Relaxed structures from a DFT study of these cases:
- the reaction Y(hfac)2* + Hhfac(g) → Y(hfac)3* + H* (on O) at a top Y atom (originally bonded to 5 O) on bare bixbyite Y2O3(111)
- the reaction Y(hfac)3* + 3 H* (on O) → Y vacancy holding 3 H + Y(hfac)3(g) at a top Y atom (originally bonded to 5 O) on bare bixbyite Y2O3(111)
- the reaction Y* + 3 Hhfac(g) → Y vacancy holding 3 H + Y(hfac)3(g) at a top Y atom (originally bonded to 5 O) on bare bixbyite Y2O3(111)
- the etch reaction 1/2 Y2O3(s) + 3 Hhfac(g) → Y(hfac)3(g) + 1.5 H2O(g) of bulk Y2O3 (Ia-3)
- a top Y atom (originally bonded to 5 O) carrying 2 hfac (the surface has 2 H on its O atoms) on bare bixbyite Y2O3(111)
- a top Y atom (originally bonded to 5 O) carrying 3 hfac (the surface has 3 H on its O atoms) on bare bixbyite Y2O3(111)

They can include metastable forms and reference structures, such as a clean host or a free molecule. Learned potentials proposed many of the starting structures, and made any amorphous part.

A slab (C15F18H6O78Y48), relaxed in r2SCAN+rVV10 with the first 40 atoms held:
165
Lattice="14.9658 0 0 -7.4829 12.9608 0 0 0 27.5" pbc="T T F"
O -0.028 6.558 6
O -1.793 9.699 6
O 1.81 9.658 6
O 3.585 6.307 6.317
O -3.818 6.697 6.316
O 0.222 12.912 6.317
O 9.199 3.11 6.449
O 7.665 6.412 6.45
O 10.955 0.029 6.457
O 5.573 3.434 6.451
O 2.027 3.454 6.459
O 9.457 9.473 6.458
Y -0.003 8.639 6.75
Y 7.278 2.026 6.811
Y 9.565 5.29 6.811
Y 5.596 5.64 6.811
Y -1.866 5.791 6.893
Y 3.394 8.45 6.894
Y -1.538 11.675 6.894
Y 11.103 2.109 7.04
Y 3.754 2.286 7.041
Y 1.62 5.534 7.039
Y 7.582 8.562 7.041
Y -3.504 8.785 7.039
Y 1.873 11.597 7.039
Y 0.318 2.337 7.259
Y -5.621 11.512 7.259
Y 5.294 12.068 7.259
O 1.976 0.774 7.368
O 13.301 1.325 7.368
O 7.161 10.857 7.368
O 5.379 0.816 7.641
O 11.563 4.25 7.64
O 5.496 7.889 7.642
O -0.355 4.382 7.806
O 3.86 10.463 7.805
O -3.515 11.071 7.805
O -1.696 7.598 8.076
O 1.743 7.694 8.076
O -0.058 10.624 8.076
O 7.547 2.295 8.976
O 5.679 5.268 8.963
O 9.196 5.386 8.978
O 10.995 1.906 9.22
O 3.615 2.482 9.206
O 7.822 8.573 9.198
O 0.271 2.106 9.446
O 1.994 5.128 9.371
O -4.053 8.663 9.357
O -5.806 11.656 9.444
O 2.05 12.154 9.361
O 5.523 12.152 9.435
Y 2.137 0.888 9.794
Y 5.6 1.322 9.835
Y 13.111 1.388 9.844
Y 10.996 4.166 9.812
Y 5.847 7.442 9.785
Y 7.178 10.659 9.786
Y 0.004 4.344 10.031
Y 7.462 4.303 10.012
Y -3.717 10.786 10.036
Y 3.714 10.798 10.023
Y 3.953 4.477 10.191
Y 1.832 7.264 10.229
Y 9.39 7.298 10.21
Y -2.137 7.752 10.205
Y 0.309 10.951 10.217
Y 9.087 1.194 10.25
O -0.282 6.526 10.643
O -1.688 9.934 10.601
O 4.003 0.001 10.691
O -2.016 3.491 10.682
O 5.471 9.45 10.657
O 2.01 9.459 10.654
O 7.158 0.085 10.839
O 11.312 6.161 10.811
O 3.98 6.719 10.796
O 5.73 3.248 11.035
O 7.387 6.37 11.037
O 9.264 3.382 11.105
O 1.623 1.138 11.948
O 7.516 11 11.946
O 13.189 0.884 12.026
H 9.3 4.742 12.09
O 3.75 11.164 12.213
O 0.328 4.231 12.299
O -3.957 10.516 12.253
O 9.503 0.765 12.38
O 3.398 4.367 12.371
O 9.526 7.849 12.367
O 0.325 10.779 12.472
O 1.719 7.29 12.616
O -2.017 7.842 12.589
Y -1.759 10.055 12.818
Y -1.71 3.158 12.894
Y -0.312 6.382 12.856
Y 2.145 9.567 12.922
Y 5.588 9.939 12.865
O 9.336 5.097 13.014
Y -3.721 6.475 13.038
Y 3.839 6.521 12.962
Y -3.941 12.808 12.967
Y -7.419 12.932 13.043
Y 1.949 2.921 13.114
Y -0.03 12.93 13.147
Y 5.427 3.325 13.223
Y 7.617 6.687 13.182
Y 9.061 9.924 13.153
Y 11.399 0.169 13.252
O 7.232 2.142 13.458
Y 9.315 2.824 13.467
O -2.073 5.181 13.483
O 4.064 8.582 13.471
O -1.995 12.113 13.503
O 5.782 5.526 13.557
O 3.798 1.945 13.712
O 11.43 2.342 13.697
O 7.238 8.737 13.704
O -5.733 11.968 13.974
O 0.018 2.073 14.228
O 5.769 11.945 14.243
O 0.046 8.827 14.484
O 2.761 11.243 14.73
O 9.596 0.994 15.193
H -0.135 2.008 15.175
O 10.31 6.649 15.196
O 0.058 11.686 15.247
H 5.888 11.69 15.163
O 8.528 4.133 15.419
F -4.985 9.291 15.43
F -0.76 6.521 15.549
C -0.068 8.777 15.749
F 5.948 3.514 15.848
C 9.316 7.036 15.848
C 7.833 5.005 15.941
C 3.027 11.304 15.959
C 8.117 6.383 16.143
F 2.878 8.939 16.109
F 1.281 6.857 16.157
C 10.005 0.713 16.341
C 0.03 7.345 16.298
F 4.847 9.837 16.293
C -0.264 11.18 16.319
C 9.483 8.461 16.419
C 6.484 4.535 16.56
F 5.556 5.497 16.637
C 3.537 9.997 16.592
H 7.365 6.963 16.657
C -0.27 9.8 16.657
F 10.68 2.917 16.85
C 2.984 12.425 16.783
F 8.376 9.031 16.874
F 6.69 0.43 17.015
C 10.018 1.87 17.36
F -4.567 8.466 17.387
C -0.705 12.14 17.451
F 8.772 2.261 17.648
F -0.329 7.196 17.567
H -0.449 9.537 17.69
F 6.694 4.075 17.798
H 3.277 12.319 17.815
F 3.429 9.973 17.925
F -1.9 11.778 17.949
F 10.617 1.536 18.515
F 0.179 12.11 18.472

A slab (C15F18H6O78Y48), relaxed in r2SCAN+rVV10 with the first 40 atoms held:
165
Lattice="14.9658 0 0 -7.4829 12.9608 0 0 0 27.5" pbc="T T F"
O -0.028 6.558 6
O -1.793 9.699 6
O 1.81 9.658 6
O 3.585 6.307 6.317
O -3.818 6.697 6.316
O 0.222 12.912 6.317
O 9.199 3.11 6.449
O 7.665 6.412 6.45
O 10.955 0.029 6.457
O 5.573 3.434 6.451
O 2.027 3.454 6.459
O 9.457 9.473 6.458
Y -0.003 8.639 6.75
Y 7.278 2.026 6.811
Y 9.565 5.29 6.811
Y 5.596 5.64 6.811
Y -1.866 5.791 6.893
Y 3.394 8.45 6.894
Y -1.538 11.675 6.894
Y 11.103 2.109 7.04
Y 3.754 2.286 7.041
Y 1.62 5.534 7.039
Y 7.582 8.562 7.041
Y -3.504 8.785 7.039
Y 1.873 11.597 7.039
Y 0.318 2.337 7.259
Y -5.621 11.512 7.259
Y 5.294 12.068 7.259
O 1.976 0.774 7.368
O 13.301 1.325 7.368
O 7.161 10.857 7.368
O 5.379 0.816 7.641
O 11.563 4.25 7.64
O 5.496 7.889 7.642
O -0.355 4.382 7.806
O 3.86 10.463 7.805
O -3.515 11.071 7.805
O -1.696 7.598 8.076
O 1.743 7.694 8.076
O -0.058 10.624 8.076
O 7.547 2.294 8.977
O 5.678 5.268 8.963
O 9.196 5.386 8.978
O 10.995 1.905 9.22
O 3.615 2.482 9.206
O 7.822 8.573 9.198
O 0.272 2.106 9.446
O 1.994 5.128 9.371
O -4.053 8.663 9.357
O -5.806 11.656 9.444
O 2.05 12.153 9.361
O 5.523 12.152 9.435
Y 2.137 0.888 9.794
Y 5.6 1.322 9.835
Y 13.111 1.387 9.844
Y 10.995 4.165 9.812
Y 5.847 7.442 9.784
Y 7.178 10.659 9.786
Y 0.003 4.344 10.031
Y 7.462 4.303 10.012
Y -3.716 10.786 10.036
Y 3.714 10.798 10.023
Y 3.953 4.477 10.191
Y 1.831 7.264 10.229
Y 9.39 7.298 10.21
Y -2.137 7.751 10.205
Y 0.309 10.95 10.217
Y 9.087 1.193 10.251
O -0.281 6.527 10.644
O -1.689 9.934 10.601
O 4.003 0.001 10.692
O 12.949 3.49 10.681
O 5.472 9.45 10.656
O 2.011 9.458 10.655
O 7.158 0.084 10.838
O 11.312 6.16 10.809
O 3.979 6.719 10.796
O 5.73 3.247 11.036
O 7.386 6.37 11.037
O 9.264 3.382 11.105
O 1.623 1.138 11.948
O 7.517 11.001 11.945
O 13.189 0.884 12.026
H 9.298 4.741 12.09
O 3.751 11.165 12.211
O 0.328 4.231 12.299
O -3.958 10.516 12.253
O 9.503 0.765 12.381
O 3.399 4.367 12.371
O 9.526 7.848 12.367
O 0.325 10.776 12.474
O 1.718 7.292 12.623
O -2.019 7.841 12.589
Y -1.761 10.054 12.819
Y -1.71 3.157 12.893
Y -0.314 6.383 12.858
Y 2.147 9.569 12.924
Y 5.59 9.94 12.863
O 9.334 5.096 13.015
Y -3.722 6.474 13.037
Y 3.84 6.522 12.961
Y -3.941 12.809 12.966
Y -7.419 12.932 13.044
Y 1.949 2.921 13.113
Y -0.03 12.93 13.146
Y 5.427 3.325 13.224
Y 7.617 6.689 13.182
Y 9.062 9.924 13.153
Y 11.397 0.169 13.253
O 7.232 2.141 13.458
Y 9.315 2.824 13.469
O -2.074 5.179 13.479
O 4.067 8.583 13.468
O -1.995 12.113 13.504
O 5.783 5.527 13.557
O 3.797 1.945 13.712
O 11.43 2.342 13.698
O 7.239 8.738 13.704
O -5.733 11.968 13.974
O 0.019 2.073 14.228
O 5.769 11.944 14.244
O 0.027 8.817 14.502
O 2.763 11.262 14.719
O 9.595 1.004 15.198
H -0.133 2.008 15.175
O 10.32 6.641 15.2
O 0.064 11.685 15.241
H 5.887 11.689 15.164
O 8.527 4.134 15.42
F -4.973 9.286 15.424
F -0.735 6.497 15.52
F 5.947 3.52 15.848
C 9.326 7.034 15.849
C -0.138 8.783 15.761
C 7.834 5.009 15.94
C 3.008 11.31 15.952
C 8.123 6.386 16.14
F 2.824 8.95 16.065
C 9.989 0.714 16.348
C -0.072 7.36 16.345
F 4.803 9.815 16.298
C -0.312 11.195 16.304
F 1.197 6.911 16.385
C 9.499 8.459 16.417
C 6.481 4.545 16.556
F 5.555 5.509 16.624
C 3.491 9.99 16.577
H 7.372 6.971 16.651
C -0.36 9.819 16.651
C 2.961 12.422 16.787
F 6.614 0.454 16.944
F 10.653 2.914 16.886
F 8.396 9.032 16.877
C 9.984 1.863 17.377
F -4.546 8.463 17.379
C -0.768 12.176 17.411
F 8.734 2.249 17.649
F -0.595 7.226 17.558
H -0.59 9.568 17.677
F 6.686 4.093 17.797
H 3.238 12.305 17.822
F 3.358 9.948 17.907
F -1.958 11.814 17.918
F 0.117 12.182 18.432
F 10.566 1.519 18.539

A slab (C15F18H6O78Y48), relaxed in r2SCAN+rVV10 with the first 40 atoms held:
165
Lattice="14.9658 0 0 -7.4829 12.9608 0 0 0 27.5" pbc="T T F"
O -0.028 6.558 6
O -1.793 9.699 6
O 1.81 9.658 6
O 3.585 6.307 6.317
O -3.818 6.697 6.316
O 0.222 12.912 6.317
O 9.199 3.11 6.449
O 7.665 6.412 6.45
O 10.955 0.029 6.457
O 5.573 3.434 6.451
O 2.027 3.454 6.459
O 9.457 9.473 6.458
Y -0.003 8.639 6.75
Y 7.278 2.026 6.811
Y 9.565 5.29 6.811
Y 5.596 5.64 6.811
Y -1.866 5.791 6.893
Y 3.394 8.45 6.894
Y -1.538 11.675 6.894
Y 11.103 2.109 7.04
Y 3.754 2.286 7.041
Y 1.62 5.534 7.039
Y 7.582 8.562 7.041
Y -3.504 8.785 7.039
Y 1.873 11.597 7.039
Y 0.318 2.337 7.259
Y -5.621 11.512 7.259
Y 5.294 12.068 7.259
O 1.976 0.774 7.368
O 13.301 1.325 7.368
O 7.161 10.857 7.368
O 5.379 0.816 7.641
O 11.563 4.25 7.64
O 5.496 7.889 7.642
O -0.355 4.382 7.806
O 3.86 10.463 7.805
O -3.515 11.071 7.805
O -1.696 7.598 8.076
O 1.743 7.694 8.076
O -0.058 10.624 8.076
O 7.547 2.275 8.984
O 5.675 5.28 8.964
O 9.213 5.382 8.975
O 11.002 1.897 9.224
O 3.61 2.486 9.205
O 7.825 8.569 9.198
O -4.05 8.66 9.345
O 0.277 2.099 9.444
O 1.986 5.14 9.359
O -5.808 11.662 9.438
O 5.526 12.149 9.434
O 2.04 12.153 9.372
Y 2.144 0.889 9.803
Y 5.6 1.335 9.837
Y 11.002 4.16 9.818
Y 5.859 7.433 9.797
Y 7.181 10.652 9.788
Y 13.115 1.379 9.858
Y 0.009 4.321 10.008
Y 7.469 4.3 10.019
Y -3.745 10.794 10.018
Y 3.723 10.818 10.019
Y 3.945 4.493 10.188
Y 1.815 7.274 10.21
Y 9.393 7.287 10.208
Y -2.15 7.755 10.194
Y 0.3 10.939 10.214
Y 9.102 1.203 10.288
O -0.299 6.513 10.611
O 2.001 9.476 10.625
O 5.465 9.45 10.642
O -1.713 9.94 10.58
O -2.004 3.489 10.672
O -3.465 12.959 10.701
O 7.154 0.058 10.849
O 11.347 6.164 10.845
O 3.943 6.753 10.786
O 5.699 3.271 11.01
O 7.422 6.355 11.037
O 9.266 3.368 11.063
O 7.546 10.976 11.941
O 13.222 0.87 12.033
O 1.641 1.124 11.955
H 9.411 4.588 12.046
O -3.976 10.543 12.239
O 3.747 11.16 12.229
O 0.324 4.212 12.269
O 9.574 7.865 12.325
O 9.492 0.74 12.433
O 3.354 4.391 12.363
O 0.257 10.699 12.56
O 1.635 7.349 12.665
O -1.981 7.862 12.681
Y -0.323 6.313 12.78
Y -1.862 10.08 12.771
Y -1.72 3.146 12.883
O 9.447 5.024 12.947
Y 2.192 9.613 12.867
Y 5.614 9.897 12.854
Y 3.807 6.553 12.956
Y -3.923 12.822 12.997
Y 7.445 0.002 13.094
Y 1.945 2.91 13.115
Y 11.22 6.473 13.071
Y -7.404 12.907 13.056
Y 5.413 3.391 13.205
Y 7.689 6.608 13.216
Y 9.057 9.896 13.177
Y 11.428 0.169 13.315
O 7.181 2.18 13.289
O 5.72 5.613 13.415
O 11.39 2.355 13.527
O -2.062 5.185 13.541
O 4.043 8.605 13.517
Y 9.277 2.816 13.598
O -1.974 12.098 13.629
O 3.808 1.967 13.704
O 7.251 8.683 13.656
O -5.701 11.958 13.975
O 0.012 2.073 14.216
O 5.821 11.831 14.175
O 2.173 11.293 14.643
O 9.567 6.893 14.946
O 7.719 4.674 15.059
H 5.78 11.667 15.122
O 8.609 0.871 15.186
H -0.142 1.966 15.16
F 1.565 8.822 15.391
F -5.279 9.46 15.646
O 11.446 0.474 15.692
O 10.173 3.348 15.772
C 1.829 11.121 15.845
F 5.376 3.855 15.892
C 7.203 5.407 15.913
C 8.841 7.254 15.912
F -3.21 5.718 16.23
C 8.556 0.416 16.344
F 4.913 5.905 16.429
C 7.678 6.653 16.383
C 2.035 9.688 16.355
C 12.122 1.107 16.527
C 11.16 3.427 16.513
C 5.856 4.95 16.529
F 3.324 9.408 16.532
C 9.323 8.536 16.602
F 14.427 0.505 16.742
C 1.311 12.049 16.732
C 12.099 2.452 16.895
F 7.691 2.528 17.013
H 7.108 7.166 17.143
C 11.354 4.824 17.158
F 5.483 11.919 17.159
C 13.195 0.275 17.278
F -4.542 8.304 17.32
F 8.421 9.12 17.379
C 8.199 1.394 17.482
F 1.38 9.4 17.477
H 12.814 2.749 17.649
F 10.195 5.264 17.668
F 5.975 4.64 17.821
H 1.112 11.755 17.751
F -2.701 4.856 18.143
F 9.293 1.687 18.209
F 7.298 0.847 18.318
F 13.278 0.557 18.58

A slab (C15F18H6O78Y48), relaxed in r2SCAN+rVV10 with the first 40 atoms held:
165
Lattice="14.9658 0 0 -7.4829 12.9608 0 0 0 27.5" pbc="T T F"
O -0.028 6.558 6
O -1.793 9.699 6
O 1.81 9.658 6
O 3.585 6.307 6.317
O -3.818 6.697 6.316
O 0.222 12.912 6.317
O 9.199 3.11 6.449
O 7.665 6.412 6.45
O 10.955 0.029 6.457
O 5.573 3.434 6.451
O 2.027 3.454 6.459
O 9.457 9.473 6.458
Y -0.003 8.639 6.75
Y 7.278 2.026 6.811
Y 9.565 5.29 6.811
Y 5.596 5.64 6.811
Y -1.866 5.791 6.893
Y 3.394 8.45 6.894
Y -1.538 11.675 6.894
Y 11.103 2.109 7.04
Y 3.754 2.286 7.041
Y 1.62 5.534 7.039
Y 7.582 8.562 7.041
Y -3.504 8.785 7.039
Y 1.873 11.597 7.039
Y 0.318 2.337 7.259
Y -5.621 11.512 7.259
Y 5.294 12.068 7.259
O 1.976 0.774 7.368
O 13.301 1.325 7.368
O 7.161 10.857 7.368
O 5.379 0.816 7.641
O 11.563 4.25 7.64
O 5.496 7.889 7.642
O -0.355 4.382 7.806
O 3.86 10.463 7.805
O -3.515 11.071 7.805
O -1.696 7.598 8.076
O 1.743 7.694 8.076
O -0.058 10.624 8.076
O 7.547 2.279 8.983
O 5.674 5.28 8.965
O 9.214 5.378 8.974
O 11.004 1.9 9.225
O 3.614 2.487 9.207
O 7.82 8.572 9.199
O -4.052 8.657 9.341
O 0.282 2.1 9.443
O 1.993 5.14 9.358
O -5.811 11.663 9.439
O 5.524 12.149 9.436
O 2.041 12.156 9.37
Y 2.147 0.888 9.803
Y 5.601 1.334 9.837
Y 13.12 1.382 9.849
Y 11.005 4.162 9.821
Y 5.857 7.435 9.797
Y 7.181 10.652 9.794
Y 0.015 4.324 10.005
Y 7.47 4.301 10.018
Y -3.747 10.788 10.026
Y 3.717 10.821 10.021
Y 3.949 4.492 10.192
Y 1.818 7.274 10.209
Y 9.392 7.288 10.203
Y -2.15 7.757 10.196
Y 0.291 10.94 10.212
Y 9.103 1.205 10.283
O -0.296 6.513 10.609
O 2.003 9.475 10.62
O 5.457 9.454 10.649
O -1.723 9.937 10.58
O -1.997 3.491 10.665
O -3.463 12.956 10.701
O 7.159 0.069 10.849
O 11.346 6.163 10.849
O 3.948 6.753 10.791
O 5.705 3.268 11.018
O 7.418 6.353 11.032
O 9.265 3.373 11.07
O 7.549 10.967 11.948
O 13.239 0.868 12.021
O 1.649 1.124 11.956
H 9.414 4.613 12.045
O 0.332 4.216 12.267
O 9.572 7.874 12.307
O -3.974 10.541 12.252
O 3.721 11.158 12.252
O 9.501 0.742 12.425
O 3.359 4.393 12.368
O 0.239 10.69 12.506
O 1.637 7.346 12.656
O -1.981 7.856 12.67
Y -0.323 6.317 12.779
Y -1.855 10.077 12.79
Y -1.7 3.152 12.872
O 9.451 5.043 12.948
Y 2.172 9.609 12.862
Y 5.604 9.897 12.86
Y 3.81 6.555 12.96
Y -3.915 12.819 12.999
Y 7.463 0.001 13.089
Y 1.951 2.91 13.117
Y -3.744 6.484 13.073
Y -7.391 12.902 13.056
Y 5.42 3.388 13.211
Y 7.683 6.613 13.21
Y 9.056 9.885 13.194
Y 11.45 0.19 13.285
O 7.195 2.18 13.321
O 5.719 5.608 13.431
O 11.402 2.361 13.485
O -2.061 5.181 13.546
O 4.024 8.612 13.541
Y 9.299 2.833 13.587
O -1.959 12.11 13.62
O 3.813 1.968 13.71
O 7.231 8.68 13.651
O -5.694 11.955 13.979
O 0.019 2.068 14.212
O 5.822 11.841 14.168
O 1.79 11.255 14.64
O 9.502 7.05 14.907
O 7.774 4.735 15.056
H 5.777 11.665 15.112
O 8.694 0.985 15.196
H -0.155 1.984 15.155
F 1.338 8.783 15.336
F -0.67 9.59 15.423
O 11.405 0.457 15.663
O 10.373 3.538 15.689
C 1.126 11.128 15.702
F -5.408 9.563 15.761
F 5.519 3.797 15.965
C 7.296 5.401 15.984
C 8.869 7.302 15.97
C 0.58 9.715 15.966
F 11.524 5.913 16.059
C 8.454 0.511 16.322
C 11.457 3.523 16.282
C 12.161 1.092 16.427
F 5.003 5.834 16.506
C 7.787 6.617 16.512
C 5.968 4.9 16.607
C 0.768 12.111 16.612
C 12.299 2.458 16.664
C 9.358 8.567 16.686
F 14.437 0.445 16.791
C 11.943 4.895 16.824
F -1.682 4.993 16.913
F 7.985 2.706 17.093
F 5.443 11.885 17.112
C 13.17 0.237 17.242
F 0.487 9.375 17.242
H 13.107 2.729 17.332
F -4.423 8.36 17.268
H 7.274 7.054 17.356
C 8.373 1.499 17.499
F 8.517 9.048 17.595
H 0.325 11.827 17.555
F 6.09 4.595 17.9
F 9.583 1.621 18.074
F 11.447 5.102 18.058
F 7.516 1.082 18.445
F 13.166 0.522 18.546

A slab (C15F18H6O78Y48), relaxed in r2SCAN+rVV10 with the first 40 atoms held:
165
Lattice="14.9658 0 0 -7.4829 12.9608 0 0 0 27.5" pbc="T T F"
O -0.028 6.558 6
O -1.793 9.699 6
O 1.81 9.658 6
O 3.585 6.307 6.317
O -3.818 6.697 6.316
O 0.222 12.912 6.317
O 9.199 3.11 6.449
O 7.665 6.412 6.45
O 10.955 0.029 6.457
O 5.573 3.434 6.451
O 2.027 3.454 6.459
O 9.457 9.473 6.458
Y -0.003 8.639 6.75
Y 7.278 2.026 6.811
Y 9.565 5.29 6.811
Y 5.596 5.64 6.811
Y -1.866 5.791 6.893
Y 3.394 8.45 6.894
Y -1.538 11.675 6.894
Y 11.103 2.109 7.04
Y 3.754 2.286 7.041
Y 1.62 5.534 7.039
Y 7.582 8.562 7.041
Y -3.504 8.785 7.039
Y 1.873 11.597 7.039
Y 0.318 2.337 7.259
Y -5.621 11.512 7.259
Y 5.294 12.068 7.259
O 1.976 0.774 7.368
O 13.301 1.325 7.368
O 7.161 10.857 7.368
O 5.379 0.816 7.641
O 11.563 4.25 7.64
O 5.496 7.889 7.642
O -0.355 4.382 7.806
O 3.86 10.463 7.805
O -3.515 11.071 7.805
O -1.696 7.598 8.076
O 1.743 7.694 8.076
O -0.058 10.624 8.076
O 7.561 2.266 8.967
O 5.681 5.276 8.963
O 9.215 5.384 8.974
O 11.01 1.898 9.206
O 3.633 2.468 9.202
O 7.812 8.572 9.205
O -4.044 8.666 9.345
O 1.978 5.126 9.35
O 2.055 12.139 9.363
O 0.256 2.08 9.463
O -5.803 11.678 9.451
O 5.523 12.152 9.453
Y 5.618 1.336 9.817
Y 10.989 4.183 9.835
Y 5.822 7.417 9.822
Y 7.191 10.653 9.815
Y 2.147 0.918 9.855
Y 13.087 1.384 9.865
Y -0.017 4.338 9.988
Y 7.493 4.321 10.013
Y -3.746 10.781 10.008
Y 3.732 10.802 10.004
Y 9.128 1.198 10.225
Y 3.938 4.478 10.178
Y 1.82 7.264 10.218
Y 9.391 7.298 10.205
Y -2.115 7.747 10.214
Y 0.299 10.931 10.201
O -0.292 6.491 10.642
O 2.01 9.495 10.596
O -1.72 9.948 10.592
O 12.936 3.467 10.691
O 5.45 9.446 10.659
O -3.431 12.952 10.69
O 11.365 6.187 10.799
O 7.214 0.085 10.868
O 3.916 6.693 10.855
O 5.75 3.261 11.001
O 9.255 3.296 11.025
O 7.4 6.365 11.029
O 1.793 1.168 12.039
O 7.535 10.997 11.955
O 13.008 0.944 12.131
O 0.282 4.18 12.196
O 3.434 4.21 12.307
O 9.577 7.915 12.303
O -3.965 10.588 12.269
O 3.723 11.13 12.276
O 9.649 0.911 12.445
O 1.6 7.446 12.533
O 0.243 10.718 12.497
O -1.921 7.865 12.709
Y 2.158 9.574 12.834
Y -1.846 10.08 12.787
Y -1.562 3.137 12.901
Y -0.255 6.278 12.867
Y 5.619 9.811 12.876
Y -3.956 12.776 12.927
O 9.457 5.128 13.002
Y 11.182 6.436 13.022
Y 7.501 0.01 13.061
Y 0.111 0.074 13.143
Y 3.621 6.436 13.097
Y 5.413 3.481 13.15
Y 7.742 6.579 13.2
Y 9.027 9.916 13.189
Y 11.417 0.004 13.331
O 7.187 2.219 13.298
Y 9.155 3.027 13.263
Y 1.793 3.094 13.334
O -2.082 5.131 13.488
O 5.704 5.592 13.464
O 3.99 8.541 13.537
O -1.936 12.2 13.587
O 7.262 8.671 13.684
O -0.032 2.083 14.048
O -5.689 11.985 13.993
O 3.817 1.983 14.079
O 5.888 11.769 14.152
O 1.835 5.255 14.381
O 1.719 11.486 14.523
O 11.507 2.34 14.576
H 4.053 1.714 14.973
O 9.57 7.123 15.025
O 7.879 4.647 15.141
H 5.862 11.624 15.102
O 8.897 1.28 15.215
H 1.746 5.385 15.329
F 1.367 9.025 15.32
F 10.886 4.78 15.533
F -0.659 9.776 15.475
C 1.098 11.377 15.618
O 3.917 12.591 15.663
C 11.634 2.551 15.835
F -5.492 9.65 15.781
F 5.549 3.735 15.892
C 0.606 9.957 15.95
C 7.293 5.381 15.951
C 8.782 7.381 15.966
F -2.03 4.496 16.232
C 8.515 0.774 16.282
C 11.685 4.024 16.296
C 7.673 6.658 16.416
F 4.968 5.737 16.501
C 0.752 12.372 16.516
C 5.968 4.848 16.555
C 11.657 0.25 16.705
C 9.097 8.701 16.691
C 11.757 1.639 16.865
H 7.036 7.131 17.15
F 0.589 9.664 17.24
F 8.681 2.946 17.251
F 8.085 9.213 17.388
C 8.286 1.699 17.496
F -4.827 8.541 17.517
H 0.294 12.091 17.454
F 11.273 4.175 17.563
F 5.547 11.595 17.709
F 6.982 1.723 17.821
F 6.124 4.497 17.837
H 11.901 2.023 17.862
C 4.421 12.304 17.927
F 3.418 11.432 18.085
F 8.962 1.251 18.572
F 12.055 0.016 19.071
